Relaxed point defects in Cu7BiSc6O14 (R-3)

Each is one defect in a periodic cell, named by the atoms that it adds and removes. Nearby atoms may have rearranged, and its site needn't be the most stable one. Unless it was free, the lattice is the bulk crystal's, which may come from another functional.

One interstitial O atom (Bi4Cu28O57Sc24, charge -1, atomic moments summing to 1 μB), loosely relaxed in r2SCAN:
113
Lattice="0 10.0216 5.6952 8.679 -5.0108 5.6952 8.679 5.0108 -5.6952" pbc="T T T"
O 8.68 5.015 -3.859
Sc 9.871 3.579 -2.852
Sc 9.326 6.761 -2.89
Sc 6.847 4.685 -2.762
Bi 13.023 2.492 -2.63
Bi 8.667 10.027 -2.646
O 10.541 5.354 -1.858
O 10.893 2.081 -1.775
O 8.079 3.242 -1.78
O 5.011 4.466 -1.811
O 7.489 6.488 -1.826
O 10.109 8.381 -1.787
Cu 8.755 0 0.001
Cu 5.599 1.048 -0.012
Cu 10.979 2.002 0.041
Cu 2.45 2.155 -0.008
Cu 8.102 3.173 0.035
Cu 4.965 4.321 -0.009
Cu 13.738 4.446 0.016
Cu 10.511 5.435 -0.035
Cu 7.436 6.486 -0.002
Cu 9.992 8.427 0.017
Cu 9.309 12.048 0.037
Cu 14.396 0.885 0.06
Cu 6.658 9.589 0.061
O 11.567 -0.842 1.801
O 8.681 0.005 1.84
O 5.562 1.081 1.804
O 11.156 2.141 1.841
O 2.497 2.164 1.807
O 16.708 3.13 1.816
O 4.963 4.273 1.806
O 13.67 4.272 1.815
O 1.944 5.401 1.849
O 10.603 5.405 1.788
O 7.375 6.517 1.825
O 4.34 7.517 1.827
O 13.02 7.507 1.798
O 9.879 8.579 1.816
O 12.395 10.676 1.791
O 9.303 11.813 1.835
O 6.533 12.982 1.812
O 3.036 -1.018 1.851
O 14.255 1.057 1.864
O 8.047 3.131 1.855
O 6.809 9.679 1.865
Sc 6.843 -0.315 2.806
Sc 3.707 0.757 2.819
Sc 6.172 2.828 2.821
Sc 14.852 2.823 2.84
Sc 3.143 3.93 2.825
Sc 11.815 3.919 2.77
Sc 5.528 6.081 2.802
Sc 14.203 6.086 2.841
Sc 2.501 7.203 2.84
Sc 11.182 7.208 2.826
Sc 8.038 8.281 2.848
Sc 13.664 9.262 2.815
Sc 10.513 10.349 2.81
Sc 9.891 -1.424 2.905
Sc 12.381 0.737 2.896
Sc 9.328 1.747 2.856
Sc 4.971 9.266 2.925
Sc 7.48 11.457 2.901
Bi 8.693 5.021 3.051
O 7.452 1.443 3.847
O 4.34 2.507 3.83
O 13.018 2.532 3.849
O 3.7 5.739 3.836
O 12.339 5.698 3.783
O 14.917 7.853 3.786
O 11.795 8.991 3.765
O 10.983 -2.903 3.883
O 8.007 -1.766 3.86
O 5.05 -0.438 3.909
O 10.513 0.356 3.913
O 10.123 3.394 3.927
O 6.539 4.595 3.903
O 15.213 4.602 3.946
O 0.686 7.071 3.919
O 9.397 7.075 3.943
O 6.203 7.812 3.863
O 3.109 8.921 3.913
O 8.694 10.016 3.855
O 14.45 10.862 3.939
O 5.703 10.961 3.878
Cu 12.349 5.607 5.643
Cu 11.693 9.04 5.627
Cu 8.028 -1.805 5.684
Cu 10.556 0.417 5.726
Cu 7.384 1.389 5.673
Cu 4.344 2.498 5.659
Cu 13.009 2.579 5.685
Cu 10.124 3.487 5.738
Cu 6.641 4.667 5.706
Cu 3.765 5.737 5.66
Cu 6.227 7.854 5.687
Cu 14.992 7.986 5.65
Cu 3.044 8.934 5.727
Cu 17.287 9.979 5.692
Cu 9.342 6.971 5.755
O 13.082 7.392 5.939
O 7.366 1.473 7.497
O 9.917 3.581 7.535
O 6.83 4.692 7.502
O 12.281 5.385 7.497
O 6.29 7.896 7.515
O 9.316 6.794 7.559
Bi 13.025 7.505 8.141
Sc 8.044 3.263 8.485
Sc 7.484 6.442 8.534
Sc 10.512 5.339 8.615
O 8.651 5 9.549

One interstitial Cu atom (Bi4Cu29O56Sc24, charge +1), loosely relaxed in r2SCAN:
113
Lattice="0 10.0216 5.6952 8.679 -5.0108 5.6952 8.679 5.0108 -5.6952" pbc="T T T"
O 8.673 5.019 -3.871
Sc 9.866 3.58 -2.864
Sc 6.824 4.67 -2.942
Sc 9.291 6.753 -2.759
O 8.005 3.218 -1.898
O 11.024 2.125 -1.824
O 10.537 5.323 -1.835
O 7.419 6.418 -1.842
O 9.999 8.527 -1.813
O 5.055 4.616 -1.733
Bi 4.339 2.506 -1.365
Cu 8.026 3.038 -0.092
Cu 14.322 1.067 -0.039
Cu 11.12 2.168 -0.001
Cu 13.61 4.34 0.011
Cu 10.714 5.354 -0.031
Cu 7.228 6.528 -0.042
Cu 4.392 7.461 -0.011
Cu 9.958 8.587 0.008
Cu 6.793 9.609 -0.039
Cu 9.322 11.837 -0.008
Cu 5.943 0.708 0.104
Cu 1.981 2.021 0.107
Cu 5.088 4.794 0.104
O 2.918 -0.876 1.732
O 7.976 2.947 1.722
O 2.141 5.431 1.724
O 11.716 -1 1.784
O 8.676 -0.01 1.827
O 14.239 1.067 1.778
O 11.162 2.18 1.82
O 16.678 2.947 1.769
O 13.66 4.273 1.834
O 10.806 5.412 1.772
O 7.232 6.634 1.771
O 4.35 7.518 1.828
O 13.02 7.513 1.818
O 9.89 8.579 1.83
O 6.822 9.683 1.779
O 12.31 10.501 1.776
O 9.324 11.795 1.813
O 6.298 12.904 1.783
O 5.585 1.023 1.868
O 2.435 2.169 1.871
O 5.001 4.323 1.868
Sc 12.387 0.745 2.749
Bi 8.678 5.004 2.652
Sc 7.471 11.448 2.748
Sc 9.904 -1.438 2.753
Sc 3.694 0.747 2.846
Sc 9.323 1.745 2.836
Sc 6.187 2.823 2.843
Sc 14.854 2.817 2.833
Sc 3.143 3.946 2.849
Sc 14.219 6.089 2.833
Sc 2.509 7.201 2.837
Sc 11.185 7.192 2.83
Sc 8.032 8.277 2.836
Sc 4.972 9.294 2.755
Sc 13.657 9.264 2.823
Sc 6.864 -0.342 2.933
Sc 11.829 3.931 2.868
Sc 5.543 6.114 2.936
Sc 10.505 10.339 2.858
O 8.089 -1.797 3.849
O 10.569 0.314 3.799
O 4.342 2.506 3.834
O 13.022 2.488 3.846
O 15.402 4.614 3.837
O 9.316 6.903 3.835
O 14.874 7.863 3.846
O 3.123 8.997 3.804
O 11.793 8.951 3.845
O 8.662 10.028 3.845
O 14.355 11.011 3.84
O 4.979 -0.598 3.89
O 7.479 1.451 3.86
O 9.991 3.49 3.865
O 6.729 4.613 3.877
O 3.683 5.749 3.865
O 12.393 5.741 3.853
O 0.662 6.909 3.862
O 6.188 7.903 3.854
O 10.832 -2.939 3.965
O 5.811 10.853 3.962
Cu 10.715 0.42 5.606
Cu 2.974 9.058 5.614
Cu 8.686 -4.929 5.679
Cu 8.093 -2.017 5.651
Cu 7.364 1.588 5.663
Cu 4.35 2.496 5.672
Cu 9.922 3.543 5.692
Cu 6.8 4.593 5.696
Cu 3.62 5.587 5.668
Cu 12.367 5.664 5.663
Cu 9.272 6.848 5.654
Cu 14.967 7.888 5.654
Cu 6.362 8.012 5.657
Cu 11.733 9.012 5.655
Cu 8.606 10.004 5.683
Cu 13.023 7.521 7.326
O 7.27 1.634 7.466
O 9.896 3.566 7.514
O 6.829 4.677 7.519
O 12.368 5.638 7.487
O 9.317 6.786 7.471
O 6.451 7.954 7.469
Bi 8.688 0.001 8.349
Sc 10.52 5.345 8.448
Bi 4.337 7.523 8.389
Sc 7.492 6.442 8.52
Sc 8.042 3.266 8.556
O 8.691 5.023 9.536

One interstitial Sc atom (Bi4Cu28O56Sc25, charge +3), loosely relaxed in r2SCAN:
113
Lattice="0 10.0216 5.6952 8.679 -5.0108 5.6952 8.679 5.0108 -5.6952" pbc="T T T"
O 8.64 4.995 -3.904
Sc 9.866 3.568 -2.902
Sc 6.815 4.643 -2.895
Sc 9.288 6.739 -2.854
O 8.011 3.225 -1.888
O 10.527 5.337 -1.878
O 7.427 6.404 -1.862
O 10.951 2.102 -1.849
O 4.927 4.222 -1.848
O 10.067 8.405 -1.832
Cu 6.065 0.562 -0.063
Cu 1.778 1.977 -0.064
Bi 4.331 2.517 -0.088
Cu 8.024 3.117 -0.069
Cu 5.174 4.988 -0.068
Cu 10.636 5.389 -0.06
Cu 14.325 0.93 -0.001
Cu 11.064 2.115 -0.037
Cu 13.666 4.428 -0.016
Cu 7.298 6.477 -0.047
Cu 4.397 7.468 -0.039
Cu 10.035 8.489 -0.016
Cu 6.66 9.679 -0.001
Cu 9.315 11.91 -0.035
O 11.759 -1.067 1.749
O 2.973 -0.924 1.746
O 5.559 1.081 1.721
O 2.502 2.161 1.717
O 7.994 3.035 1.746
O 4.966 4.271 1.715
O 2.055 5.403 1.746
O 6.218 12.898 1.749
O 8.713 -0.028 1.794
O 14.231 1.011 1.821
O 11.179 2.12 1.781
O 16.688 3.02 1.763
O 13.66 4.262 1.795
O 10.706 5.397 1.757
O 7.292 6.589 1.764
O 13.02 7.516 1.782
O 4.347 7.558 1.792
O 9.884 8.587 1.794
O 6.779 9.72 1.821
O 12.341 10.58 1.757
O 9.267 11.807 1.782
Sc 9.932 -1.432 2.801
Sc 6.879 -0.338 2.842
Sc 12.381 0.712 2.78
Sc 9.336 1.749 2.793
Sc 14.842 2.815 2.794
Sc 11.829 3.916 2.79
Bi 8.692 5.019 2.837
Sc 5.533 6.127 2.841
Sc 14.211 6.088 2.801
Sc 2.499 7.209 2.794
Sc 11.187 7.199 2.803
Sc 8.038 8.29 2.794
Sc 4.954 9.316 2.802
Sc 13.661 9.262 2.801
Sc 10.496 10.346 2.79
Sc 7.447 11.471 2.783
Sc 3.684 0.72 2.883
Sc 6.215 2.829 2.881
Sc 3.125 3.967 2.884
O 11.24 -2.856 3.85
O 8.1 -1.783 3.833
O 10.562 0.314 3.808
O 7.474 1.437 3.817
O 13.023 2.445 3.824
O 4.341 2.506 3.791
O 10.063 3.421 3.847
O 12.379 5.728 3.801
O 3.7 5.754 3.818
O 0.685 7.003 3.848
O 6.174 7.905 3.833
O 14.889 7.855 3.8
O 3.126 8.989 3.808
O 11.791 8.966 3.799
O 8.626 10.048 3.826
O 5.532 11.162 3.849
O 5.047 -0.499 3.864
O 6.589 4.62 3.862
O 15.297 4.59 3.874
O 9.346 7.007 3.874
O 14.415 10.951 3.874
Cu 8.102 -1.932 5.647
Cu 10.648 0.379 5.626
Cu 7.374 1.506 5.635
Cu 4.339 2.505 5.638
Cu 3.688 5.633 5.636
Cu 12.431 5.746 5.618
Cu 14.849 7.891 5.617
Cu 6.302 7.986 5.647
Cu 11.779 8.912 5.617
Cu 3.027 9.031 5.626
Cu 8.693 -4.938 5.655
Cu 9.995 3.506 5.659
Cu 6.692 4.609 5.677
Cu 9.39 6.934 5.695
Cu 8.606 9.995 5.658
O 12.403 5.705 7.445
O 7.334 1.56 7.451
O 9.935 3.607 7.476
O 6.838 4.686 7.489
O 9.369 6.806 7.516
O 6.4 7.93 7.458
Sc 13.021 7.516 8.165
Bi 8.666 0.005 8.534
Sc 8.054 3.274 8.484
Sc 10.552 5.353 8.476
Sc 7.5 6.434 8.488
Bi 4.344 7.501 8.533
O 8.729 5.044 9.519

One interstitial Sc atom (Bi4Cu28O56Sc25, charge +2, atomic moments summing to 0.9 μB), loosely relaxed in r2SCAN:
113
Lattice="0 10.0216 5.6952 8.679 -5.0108 5.6952 8.679 5.0108 -5.6952" pbc="T T T"
O 8.642 4.975 -3.906
Sc 9.87 3.562 -2.882
Sc 6.815 4.635 -2.905
Sc 9.307 6.733 -2.86
O 8.019 3.224 -1.892
O 10.538 5.338 -1.875
O 7.451 6.412 -1.86
O 10.999 2.109 -1.85
O 4.974 4.295 -1.847
O 10.016 8.447 -1.817
Cu 5.604 1.082 -0.069
Cu 1.74 1.526 -0.058
Bi 3.741 3.185 -0.057
Cu 7.988 3.164 -0.073
Cu 5.614 4.992 -0.055
Cu 10.635 5.388 -0.056
Cu 14.331 0.974 -0.026
Cu 11.117 2.099 -0.036
Cu 13.63 4.365 -0.026
Cu 7.447 6.54 -0.047
Cu 4.407 7.463 -0.04
Cu 9.936 8.526 -0.002
Cu 6.76 9.623 -0.031
Cu 9.283 11.88 -0.028
O 2.941 -0.908 1.724
O 2.455 2.145 1.742
O 16.687 2.972 1.741
O 8.018 3.072 1.747
O 4.984 4.31 1.73
O 11.799 -1.105 1.786
O 8.723 -0.023 1.789
O 5.582 1.044 1.785
O 14.251 1.023 1.797
O 11.196 2.123 1.779
O 13.666 4.257 1.794
O 2.091 5.417 1.778
O 10.694 5.383 1.766
O 7.352 6.568 1.769
O 4.351 7.547 1.791
O 13.021 7.508 1.79
O 9.894 8.588 1.809
O 6.82 9.688 1.79
O 12.329 10.531 1.762
O 9.29 11.801 1.792
O 6.218 12.892 1.757
Sc 9.928 -1.445 2.78
Sc 6.874 -0.334 2.812
Sc 3.708 0.73 2.826
Sc 12.402 0.705 2.76
Sc 9.343 1.74 2.785
Sc 6.199 2.819 2.806
Sc 14.856 2.807 2.791
Sc 11.838 3.904 2.795
Sc 5.546 6.125 2.823
Sc 14.211 6.078 2.807
Sc 2.508 7.215 2.812
Sc 11.188 7.19 2.802
Sc 8.053 8.291 2.815
Sc 4.984 9.319 2.805
Sc 13.658 9.258 2.819
Sc 10.505 10.342 2.823
Sc 7.445 11.452 2.795
Bi 8.703 5.004 2.911
Sc 3.119 3.994 3.004
O 11.169 -2.892 3.845
O 8.108 -1.798 3.819
O 10.564 0.321 3.789
O 7.478 1.444 3.799
O 13.042 2.44 3.82
O 4.334 2.509 3.801
O 15.344 4.589 3.846
O 12.386 5.72 3.804
O 3.719 5.779 3.846
O 0.664 6.954 3.848
O 14.885 7.844 3.813
O 6.191 7.89 3.811
O 11.8 8.947 3.825
O 3.129 8.989 3.793
O 8.644 10.05 3.822
O 5.581 11.111 3.77
O 5.022 -0.55 3.854
O 10.094 3.387 3.875
O 6.575 4.603 3.867
O 9.369 7.017 3.884
O 14.39 10.978 3.851
Cu 8.108 -2.007 5.624
Cu 10.677 0.396 5.63
Cu 7.372 1.515 5.615
Cu 4.339 2.506 5.646
Cu 12.432 5.748 5.622
Cu 6.323 7.914 5.623
Cu 14.859 7.889 5.63
Cu 11.788 8.901 5.646
Cu 2.965 9.084 5.602
Cu 10.016 3.443 5.688
Cu 6.659 4.596 5.684
Cu 3.695 5.625 5.651
Cu 9.379 6.947 5.698
Cu 8.675 10.017 5.65
Cu 17.293 9.969 5.653
O 7.299 1.585 7.428
O 12.409 5.702 7.445
O 6.432 7.921 7.437
O 9.926 3.584 7.496
O 6.827 4.672 7.497
O 9.355 6.786 7.509
Sc 13.064 7.459 8.283
Bi 8.665 0.005 8.427
Bi 4.354 7.508 8.446
Sc 8.046 3.261 8.492
Sc 10.559 5.354 8.462
Sc 7.497 6.436 8.485
O 8.712 5.015 9.518

One interstitial Bi atom (Bi5Cu28O56Sc24, charge +3), loosely relaxed in r2SCAN:
113
Lattice="0 10.0216 5.6952 8.679 -5.0108 5.6952 8.679 5.0108 -5.6952" pbc="T T T"
O 8.648 5.008 -3.907
Sc 9.865 3.586 -2.894
Sc 6.824 4.673 -2.892
Sc 9.302 6.754 -2.82
O 10.937 2.092 -1.856
O 7.996 3.225 -1.893
O 10.533 5.326 -1.883
O 7.418 6.417 -1.858
O 4.994 4.429 -1.784
O 10.061 8.451 -1.83
Bi 4.34 2.508 -0.853
Cu 8.028 3.119 -0.076
Cu 10.64 5.391 -0.073
Cu 14.372 0.975 -0.02
Cu 1.841 2.007 0.05
Cu 10.998 2.07 -0.041
Cu 13.665 4.421 -0.025
Cu 7.295 6.48 -0.043
Cu 10.02 8.496 -0.022
Cu 6.665 9.608 -0.014
Cu 9.308 11.997 -0.041
Cu 6.02 0.594 0.051
Cu 5.16 4.918 0.052
O 11.685 -0.976 1.684
O 2.961 -0.936 1.738
O 8.005 3.02 1.733
O 2.041 5.42 1.74
O 10.733 5.42 1.734
O 12.349 10.562 1.739
O 6.328 12.92 1.69
O 8.7 -0.025 1.791
O 5.596 1.03 1.799
O 14.232 1.021 1.794
O 11.164 2.119 1.768
O 2.437 2.156 1.796
O 16.69 3.028 1.773
O 4.991 4.332 1.799
O 13.676 4.273 1.784
O 7.28 6.6 1.768
O 4.348 7.548 1.788
O 13.021 7.516 1.803
O 9.88 8.567 1.786
O 6.783 9.715 1.798
O 9.27 11.821 1.767
Sc 11.826 3.917 2.727
Sc 10.494 10.35 2.726
Sc 9.904 -1.436 2.8
Sc 3.697 0.75 2.811
Sc 12.387 0.729 2.793
Sc 9.32 1.742 2.804
Sc 6.183 2.825 2.813
Sc 14.851 2.821 2.795
Sc 3.141 3.943 2.811
Bi 8.685 5.009 2.783
Sc 14.219 6.082 2.792
Sc 2.509 7.204 2.798
Sc 11.178 7.196 2.794
Sc 8.034 8.28 2.801
Sc 4.97 9.293 2.807
Sc 13.665 9.274 2.786
Sc 7.456 11.457 2.794
Sc 6.86 -0.331 2.879
Sc 5.533 6.11 2.879
O 8.096 -1.795 3.839
O 10.57 0.304 3.804
O 7.48 1.449 3.819
O 4.34 2.507 3.796
O 13.01 2.472 3.803
O 10.068 3.43 3.83
O 12.368 5.692 3.813
O 3.681 5.755 3.815
O 0.682 7.028 3.84
O 6.185 7.909 3.843
O 14.928 7.869 3.81
O 3.129 9.002 3.804
O 11.765 8.996 3.805
O 8.653 10.046 3.806
O 11.029 -2.898 3.909
O 5.007 -0.529 3.864
O 6.648 4.608 3.852
O 15.29 4.594 3.87
O 9.346 6.99 3.858
O 14.411 10.948 3.864
O 5.674 11.004 3.911
Cu 11.339 9.467 5.549
Cu 10.64 0.382 5.623
Cu 7.371 1.504 5.629
Cu 4.341 2.507 5.644
Cu 13.019 2.503 5.641
Cu 10.048 3.504 5.643
Cu 12.185 5.079 5.557
Cu 3.688 5.632 5.626
Cu 15.543 8.024 5.557
Cu 3.026 9.024 5.622
Cu 8.677 10.022 5.644
Cu 8.105 -1.926 5.656
Cu 6.724 4.626 5.658
Cu 9.326 6.927 5.668
Cu 6.298 7.981 5.658
Bi 13.019 7.519 6.446
O 7.314 1.558 7.439
O 12.363 5.598 7.386
O 9.941 3.603 7.455
O 6.823 4.699 7.47
O 9.359 6.804 7.485
O 6.4 7.931 7.469
Sc 8.056 3.276 8.417
Bi 8.679 0.007 8.528
Sc 10.531 5.353 8.488
Sc 7.492 6.441 8.491
Bi 4.337 7.516 8.515
O 8.711 5.023 9.499
Cu 8.68 5.014 11.337

One interstitial Bi atom (Bi5Cu28O56Sc24, charge +2, atomic moments summing to 0.9 μB), loosely relaxed in r2SCAN:
113
Lattice="0 10.0216 5.6952 8.679 -5.0108 5.6952 8.679 5.0108 -5.6952" pbc="T T T"
O 8.684 5.033 -3.905
Sc 9.875 3.594 -2.89
Sc 6.868 4.718 -2.894
Sc 9.317 6.768 -2.823
O 10.946 2.093 -1.851
O 8.014 3.235 -1.88
O 10.54 5.333 -1.879
O 7.444 6.458 -1.862
O 5.053 4.615 -1.78
O 10.073 8.459 -1.823
Bi 4.339 2.511 -1.3
Cu 8.031 3.119 -0.069
Cu 10.644 5.392 -0.073
Cu 14.35 1 -0.033
Cu 11 2.077 -0.037
Cu 13.657 4.425 -0.02
Cu 7.306 6.502 -0.047
Cu 10.026 8.496 -0.017
Cu 6.698 9.609 -0.022
Cu 9.318 11.989 -0.036
Cu 5.945 0.69 0.06
Cu 1.961 2.027 0.056
Cu 5.119 4.81 0.059
O 2.967 -0.932 1.745
O 11.558 -0.837 1.68
O 7.997 3.013 1.738
O 2.042 5.413 1.749
O 10.731 5.431 1.73
O 12.361 10.564 1.739
O 6.517 12.96 1.68
O 8.659 -0.008 1.796
O 5.587 1.032 1.816
O 14.232 1.046 1.778
O 2.443 2.165 1.811
O 11.141 2.159 1.773
O 16.696 3.04 1.775
O 4.998 4.324 1.815
O 13.673 4.282 1.785
O 7.281 6.599 1.764
O 4.354 7.505 1.793
O 13.02 7.516 1.794
O 9.889 8.565 1.788
O 6.805 9.702 1.787
O 9.316 11.82 1.773
Sc 11.819 3.933 2.731
Sc 10.513 10.347 2.729
Sc 9.843 -1.422 2.802
Sc 3.698 0.757 2.804
Sc 12.37 0.79 2.792
Sc 9.309 1.745 2.812
Sc 6.179 2.822 2.809
Sc 14.849 2.834 2.793
Sc 3.149 3.939 2.803
Bi 8.683 5.007 2.765
Sc 14.214 6.086 2.797
Sc 2.512 7.192 2.803
Sc 11.184 7.198 2.8
Sc 8.046 8.273 2.803
Sc 4.987 9.236 2.807
Sc 13.663 9.267 2.789
Sc 7.516 11.443 2.794
Sc 6.841 -0.327 2.879
Sc 5.541 6.092 2.879
O 8.049 -1.793 3.84
O 10.554 0.315 3.82
O 7.47 1.451 3.824
O 4.341 2.508 3.801
O 13.005 2.518 3.802
O 10.056 3.443 3.832
O 3.686 5.746 3.82
O 12.366 5.703 3.787
O 0.68 7.022 3.846
O 9.349 6.974 3.849
O 6.206 7.869 3.843
O 14.918 7.86 3.783
O 3.128 8.982 3.818
O 11.776 8.992 3.785
O 8.695 10.028 3.805
O 10.841 -2.942 3.913
O 4.994 -0.526 3.87
O 6.662 4.598 3.855
O 15.292 4.603 3.865
O 5.805 10.865 3.917
O 14.399 10.946 3.855
Cu 12.219 5.21 5.538
Cu 15.414 7.98 5.536
Cu 11.421 9.361 5.537
Cu 10.637 0.385 5.632
Cu 7.37 1.505 5.631
Cu 4.341 2.507 5.642
Cu 13.019 2.506 5.643
Cu 10.026 3.505 5.645
Cu 3.69 5.631 5.628
Cu 3.026 9.019 5.63
Cu 8.678 10.021 5.645
Cu 8.094 -1.923 5.657
Cu 6.731 4.62 5.66
Cu 9.303 6.889 5.658
Cu 6.3 7.971 5.658
Bi 13.02 7.517 6.882
O 7.311 1.545 7.438
O 12.305 5.417 7.376
O 9.917 3.564 7.459
O 6.818 4.692 7.469
O 9.336 6.792 7.471
O 6.389 7.932 7.47
Sc 8.044 3.261 8.419
Bi 8.681 0.007 8.534
Sc 10.489 5.309 8.485
Sc 7.48 6.434 8.49
Bi 4.335 7.518 8.516
O 8.675 4.995 9.495
Cu 8.679 5.012 11.336

O in place of one Cu atom (Bi4Cu27O57Sc24, charge -1), loosely relaxed in r2SCAN:
112
Lattice="0 10.0216 5.6952 8.679 -5.0108 5.6952 8.679 5.0108 -5.6952" pbc="T T T"
O 8.682 5.014 -3.848
Sc 6.852 4.693 -2.884
Sc 9.89 3.597 -2.8
Sc 9.324 6.775 -2.802
Bi 8.658 10.085 -2.726
Bi 4.35 2.491 -2.573
O 11.165 2.14 -1.904
O 8.036 3.235 -1.827
O 5.075 4.584 -1.76
O 10.529 5.341 -1.779
O 7.448 6.45 -1.832
O 10.116 8.396 -1.771
Cu 14.199 1.178 -0.056
Cu 11.32 2.203 -0.073
Cu 13.501 4.131 -0.063
Cu 0.068 0.038 0.008
Cu 2.236 2.044 0.023
Cu 8.011 3.198 0.001
Cu 10.627 5.392 0.042
Cu 7.373 6.43 -0.002
Cu 4.361 7.503 -0.024
Cu 12.837 7.569 0.008
Cu 10.123 8.463 0.041
Cu 6.642 9.678 0.016
Cu 5.731 0.947 0.113
Cu 5.074 4.458 0.055
Cu 9.394 11.984 0.052
O 2.848 -0.798 1.722
O 12.269 10.361 1.724
O 8.677 -0.003 1.834
O 14.269 1.073 1.771
O 2.456 2.137 1.821
O 11.231 2.165 1.753
O 8.015 3.115 1.825
O 16.728 3.098 1.846
O 13.661 4.272 1.762
O 1.966 5.43 1.761
O 7.361 6.5 1.823
O 4.363 7.52 1.819
O 13.003 7.523 1.842
O 9.911 8.573 1.848
O 6.828 9.69 1.826
O 6.274 12.888 1.846
O 11.752 -1.048 1.864
O 5.594 1.058 1.931
O 5.007 4.243 1.863
O 10.655 5.399 1.862
O 9.329 11.809 1.867
Sc 9.414 1.76 2.7
Sc 9.872 -1.418 2.828
Sc 12.428 0.752 2.814
Sc 14.867 2.838 2.811
Sc 3.113 3.922 2.76
Sc 11.874 3.949 2.84
Sc 5.534 6.064 2.85
Sc 14.257 6.107 2.754
Sc 2.502 7.209 2.813
Sc 8.055 8.259 2.811
Sc 4.994 9.268 2.85
Sc 7.489 11.447 2.848
Sc 3.681 0.75 2.888
Sc 11.193 7.19 2.88
Sc 13.627 9.28 2.905
Sc 10.534 10.334 2.878
Sc 6.844 -0.283 3.05
Sc 6.161 2.775 3.033
Bi 8.675 4.982 3.022
O 4.844 -0.808 3.788
O 10.589 0.347 3.801
O 13.047 2.497 3.832
O 3.674 5.734 3.804
O 3.117 8.99 3.804
O 14.236 11.125 3.806
O 10.87 -2.933 3.908
O 8.08 -1.76 3.924
O 7.746 1.521 3.928
O 4.214 2.533 3.86
O 10.152 3.36 3.874
O 15.231 4.599 3.899
O 12.401 5.733 3.867
O 9.363 7.048 3.927
O 0.729 7.086 3.936
O 6.213 7.843 3.855
O 14.843 7.873 3.885
O 11.789 8.947 3.923
O 8.684 10.019 3.856
O 6.555 4.61 3.984
O 5.796 10.861 3.987
O 6.458 1.234 4.539
Cu 10.635 0.4 5.63
Cu 3.612 5.427 5.601
Cu 2.887 9.186 5.6
Cu 8.127 -1.931 5.727
Cu 10.093 3.443 5.688
Cu 12.452 5.683 5.699
Cu 9.259 6.986 5.731
Cu 14.842 7.823 5.712
Cu 6.459 7.983 5.668
Cu 11.794 8.913 5.742
Cu 8.616 9.974 5.694
Cu 6.642 4.736 5.784
O 9.896 3.583 7.49
O 12.405 5.665 7.531
O 9.279 6.804 7.533
O 6.537 8.012 7.494
O 7.384 1.532 7.599
O 6.792 4.715 7.592
Bi 4.339 7.524 8.09
Sc 8.02 3.248 8.512
Sc 10.488 5.347 8.474
Sc 7.466 6.476 8.611
O 8.678 5.03 9.558

O in place of one Cu atom (Bi4Cu27O57Sc24, charge -3), loosely relaxed in r2SCAN:
112
Lattice="0 10.0216 5.6952 8.679 -5.0108 5.6952 8.679 5.0108 -5.6952" pbc="T T T"
O 8.665 5.092 -3.851
Sc 6.851 4.777 -2.889
Sc 9.871 3.676 -2.822
Sc 9.309 6.971 -2.76
Bi 4.365 2.515 -2.484
O 11.143 2.204 -1.896
O 8.035 3.3 -1.824
O 5.077 4.648 -1.768
O 10.491 5.413 -1.798
O 7.447 6.522 -1.825
O 10.121 8.488 -1.744
Cu 14.271 1.205 -0.062
Cu 11.331 2.36 -0.067
Cu 0.05 0.075 0.005
Cu 2.234 2.045 0.039
Cu 8.087 3.324 -0.004
Cu 13.361 4.223 -0.005
Cu 10.636 5.323 0.026
Cu 7.38 6.448 0.01
Cu 4.343 7.444 0.001
Cu 12.95 7.565 0.03
Cu 10.056 8.614 0.043
Cu 5.035 4.549 0.053
Cu 6.692 9.715 0.052
Cu 9.325 11.899 0.071
Cu 5.747 0.843 0.176
O 2.819 -0.763 1.701
O 2.212 5.451 1.702
O 14.286 1.142 1.766
O 2.451 2.21 1.837
O 11.206 2.194 1.762
O 8.06 3.202 1.812
O 16.717 3.224 1.77
O 7.396 6.506 1.844
O 4.379 7.533 1.844
O 12.274 10.382 1.788
O 11.813 -1.082 1.864
O 8.673 -0.039 1.903
O 5.024 4.277 1.851
O 13.608 4.333 1.858
O 10.61 5.41 1.86
O 13.017 7.525 1.873
O 9.903 8.649 1.86
O 6.842 9.73 1.866
O 9.305 11.821 1.902
O 6.265 12.917 1.91
O 5.593 1.008 1.988
Sc 12.43 0.797 2.749
Sc 9.899 -1.46 2.794
Sc 9.317 1.741 2.783
Sc 11.839 3.95 2.83
Sc 5.533 6.076 2.847
Sc 11.194 7.22 2.825
Sc 8.061 8.296 2.816
Sc 3.659 0.791 2.88
Sc 6.204 2.793 2.912
Sc 14.905 2.978 2.884
Sc 3.071 3.979 2.852
Sc 14.245 6.079 2.948
Sc 2.437 7.111 2.892
Sc 4.994 9.259 2.864
Sc 13.654 9.278 2.901
Sc 10.538 10.379 2.938
Sc 7.496 11.473 2.903
Bi 8.686 5.005 3.103
Sc 6.835 -0.33 3.301
O 4.699 -0.767 3.79
O 10.624 0.33 3.791
O 13.03 2.508 3.848
O 3.132 8.971 3.808
O 14.261 11.14 3.797
O 10.893 -2.971 3.918
O 8.215 -1.959 3.858
O 7.596 1.567 3.857
O 4.34 2.51 3.884
O 10.14 3.348 3.926
O 3.732 5.749 3.883
O 12.324 5.77 3.91
O 9.382 7.106 3.906
O 6.238 7.851 3.871
O 11.794 8.95 3.93
O 8.691 10.039 3.922
O 6.544 4.61 3.983
O 15.21 4.628 3.97
O 0.728 7.03 3.977
O 14.845 7.891 3.959
O 5.81 10.848 4.042
O 6.663 -0.43 5.343
Cu 11.109 0.472 5.57
Cu 2.886 9.19 5.591
Cu 8.018 -2.429 5.665
Cu 10.118 3.422 5.733
Cu 3.677 5.448 5.675
Cu 12.417 5.779 5.74
Cu 9.345 6.986 5.699
Cu 6.46 7.992 5.688
Cu 11.805 8.843 5.741
Cu 6.602 4.641 5.794
Cu 14.839 7.872 5.778
Cu 8.605 9.91 5.763
Bi 8.298 0.27 6.386
O 7.22 1.632 7.546
O 9.887 3.522 7.527
O 9.348 6.738 7.48
O 6.528 8.015 7.521
O 6.807 4.639 7.595
O 12.442 5.705 7.574
Bi 4.329 7.573 8.106
Sc 10.519 5.303 8.486
Sc 7.49 6.424 8.514
Sc 8.067 3.155 8.671
O 8.702 5.002 9.553
